Relaxed structures from a DFT study of the reaction SiH2Cl2(g) → SiHCl2* + H* (dissociative adsorption) at two neighbouring top atoms (bare Si and bare Si) on otherwise H-covered 4H-SiC(0001)

They can include metastable forms and reference structures, such as a clean host or a free molecule. Learned potentials proposed many of the starting structures, and made any amorphous part.

A slab (C48Cl2H24Si49), relaxed in r2SCAN+rVV10 with the first 36 atoms held:
123
Lattice="10.6518 0 0 -5.3259 9.2247 0 0 0 25" pbc="T T F"
H 1.775 0 6
H 7.101 0 6
H -0.888 1.538 6
H 4.438 1.538 6
H 1.775 3.075 6
H 7.101 3.075 6
H -0.888 4.612 6
H 4.438 4.612 6
H -3.551 6.15 6
H 1.775 6.15 6
H -0.888 7.687 6
H 4.438 7.687 6
C 1.775 0 7.08
C 7.101 0 7.08
C -0.888 1.538 7.08
C 4.438 1.538 7.08
C 1.775 3.075 7.08
C 7.101 3.075 7.08
C -0.888 4.612 7.08
C 4.438 4.612 7.08
C -3.551 6.15 7.08
C 1.775 6.15 7.08
C -0.888 7.687 7.08
C 4.438 7.687 7.08
Si 3.551 0 7.707
Si 8.877 0 7.707
Si 0.888 1.538 7.707
Si 6.213 1.538 7.707
Si -1.775 3.075 7.707
Si 3.551 3.075 7.707
Si 0.888 4.612 7.707
Si 6.213 4.612 7.707
Si -1.775 6.15 7.707
Si 3.551 6.15 7.707
Si -4.438 7.687 7.707
Si 0.888 7.687 7.707
C 3.55 0.002 9.59
C 8.878 0 9.588
C 0.889 1.539 9.59
C 6.212 1.538 9.588
C -1.774 3.075 9.589
C 3.549 3.075 9.59
C 0.888 4.611 9.59
C 6.213 4.611 9.588
C 3.55 6.148 9.589
C -1.774 6.15 9.588
C -4.438 7.689 9.588
C 0.887 7.686 9.588
Si 0.002 0.003 10.225
Si 5.326 0 10.221
Si 2.662 1.539 10.228
Si 7.988 1.538 10.219
Si 0.002 3.075 10.227
Si 5.323 3.075 10.225
Si -2.663 4.613 10.218
Si 2.662 4.61 10.227
Si 0.001 6.148 10.224
Si 5.326 6.15 10.219
Si -2.663 7.687 10.221
Si 2.662 7.687 10.218
C 0.002 0.005 12.117
C 5.326 -0.001 12.109
C 2.662 1.54 12.124
C 7.988 1.538 12.106
C 0.002 3.074 12.121
C 5.321 3.075 12.117
C -2.662 4.614 12.103
C 2.662 4.61 12.12
C 0.003 6.145 12.118
C 5.326 6.151 12.105
C -2.662 7.687 12.108
C 2.661 7.688 12.104
Si 8.874 -0.001 12.731
Si 6.213 1.537 12.736
Si 8.873 3.076 12.731
Si 6.215 4.614 12.73
Si -1.776 6.15 12.735
Si 3.551 6.153 12.731
Si -4.438 7.687 12.736
Si 0.888 7.687 12.736
Si -1.774 9.223 12.737
Si 0.889 1.541 12.76
Si 3.546 3.075 12.76
Si 0.891 4.607 12.756
C 6.216 1.536 14.619
C 8.871 3.077 14.607
C 6.22 4.614 14.607
C -1.776 6.151 14.619
C 3.551 6.156 14.607
C 0.887 7.688 14.62
C 6.213 7.685 14.618
C -1.773 9.221 14.615
C 3.546 9.221 14.608
C 0.886 1.537 14.664
C 3.552 3.077 14.663
C 0.89 4.609 14.657
Si 7.103 0 15.238
Si 4.446 1.524 15.247
Si 9.739 1.536 15.234
Si 7.099 3.077 15.234
Si -0.902 4.61 15.238
Si 4.453 4.633 15.233
Si 7.101 6.148 15.237
Si 1.784 6.16 15.239
Si -0.887 7.686 15.239
Si 4.438 7.691 15.234
Si -3.543 9.21 15.246
Si 1.778 3.071 15.319
H 7.109 -0.001 16.728
H 4.458 1.475 16.733
H 9.651 1.543 16.711
H 7.099 3.084 16.724
H -0.944 4.596 16.728
H 4.495 4.712 16.71
H 7.098 6.143 16.727
H 1.817 6.186 16.729
H -0.886 7.685 16.73
H 4.433 7.693 16.724
H -3.505 9.17 16.731
Si 1.691 3.211 17.774
H 0.959 4.434 18.158
Cl 0.724 1.665 18.726
Cl 3.508 3.329 18.731
